Relaxed structures from a DFT study of gaseous Fe(CO)3(NCMe); name: (acetonitrile)tricarbonyliron

They can include metastable forms and fragments. An ion may have rearranged or come apart. Learned potentials proposed many of the starting structures.

The neutral form of Fe(CO)3(NCMe) (5 C, 1 Fe, 3 H, 1 N and 3 O atoms, triplet), relaxed in ωB97X-D3(BJ):
13
pbc="F F F"
Fe 0.773 0.876 -0.669
C 0.494 1.132 -2.469
O 0.355 1.324 -3.592
C 0.772 2.642 -0.152
O 0.802 3.752 0.136
C 2.595 0.621 -0.722
O 3.734 0.503 -0.783
C -1.871 -2.129 1.62
C -1.032 -1.179 0.894
N -0.374 -0.433 0.325
H -1.65 -3.151 1.28
H -1.667 -2.053 2.698
H -2.93 -1.904 1.433

The cation of Fe(CO)3(NCMe) (5 C, 1 Fe, 3 H, 1 N and 3 O atoms, charge +1, quartet), relaxed in ωB97X-D3(BJ):
13
pbc="F F F"
Fe 0.868 0.978 -0.757
C 0.25 1.101 -2.666
O -0.106 1.162 -3.731
C 0.736 2.795 0.095
O 0.652 3.807 0.579
C 2.785 0.372 -0.724
O 3.855 0.024 -0.7
C -1.791 -2.026 1.565
C -0.953 -1.084 0.834
N -0.294 -0.342 0.26
H -1.297 -3.009 1.592
H -1.94 -1.662 2.592
H -2.764 -2.116 1.061

The anion of Fe(CO)3(NCMe) (5 C, 1 Fe, 3 H, 1 N and 3 O atoms, charge -1, doublet), relaxed in ωB97X-D3(BJ):
13
pbc="F F F"
Fe 1.093 0.877 -0.209
C 0.941 1.235 -1.94
O 0.849 1.479 -3.08
C 0.985 2.527 0.405
O 1.004 3.652 0.737
C 2.734 0.232 -0.22
O 3.86 -0.092 -0.282
C -2.272 -1.958 0.882
C -1.182 -1.046 0.536
N -0.326 -0.324 0.253
H -1.949 -3.008 0.804
H -2.613 -1.771 1.912
H -3.124 -1.802 0.202

The neutral form of Fe(CO)2(NCMe) (4 C, 1 Fe, 3 H, 1 N and 2 O atoms, triplet), relaxed in ωB97X-D3(BJ):
11
pbc="F F F"
Fe -1.539 0.384 0.442
C -3.05 -0.325 -0.25
O -4.052 -0.732 -0.643
C -2.364 1.492 1.604
O -2.961 2.169 2.317
C 2.794 -0.605 -0.702
C 1.421 -0.288 -0.334
N 0.339 -0.04 -0.047
H 3.057 -0.075 -1.618
H 2.888 -1.68 -0.867
H 3.468 -0.3 0.099

The cation of Fe(CO)2(NCMe) (4 C, 1 Fe, 3 H, 1 N and 2 O atoms, charge +1, quartet), relaxed in ωB97X-D3(BJ):
11
pbc="F F F"
Fe -1.524 0.325 0.377
C -3.259 -0.391 -0.304
O -4.24 -0.787 -0.681
C -2.389 1.577 1.67
O -2.885 2.277 2.394
C 2.855 -0.599 -0.692
C 1.472 -0.308 -0.354
N 0.381 -0.079 -0.087
H 3.149 0.002 -1.553
H 2.95 -1.659 -0.932
H 3.491 -0.357 0.161

The anion of Fe(CO)2(NCMe) (4 C, 1 Fe, 3 H, 1 N and 2 O atoms, charge -1, doublet), relaxed in ωB97X-D3(BJ):
11
pbc="F F F"
Fe 0.865 1.134 0.326
C 1.765 0.875 1.852
O 2.39 0.793 2.833
C 1.569 2.755 0.014
O 2.075 3.797 -0.108
C -1.678 -1.958 -0.833
C -1.169 -0.582 -1.223
N -0.37 0.092 -0.612
H -2.766 -1.929 -0.726
H -1.226 -2.305 0.108
H -1.453 -2.671 -1.631
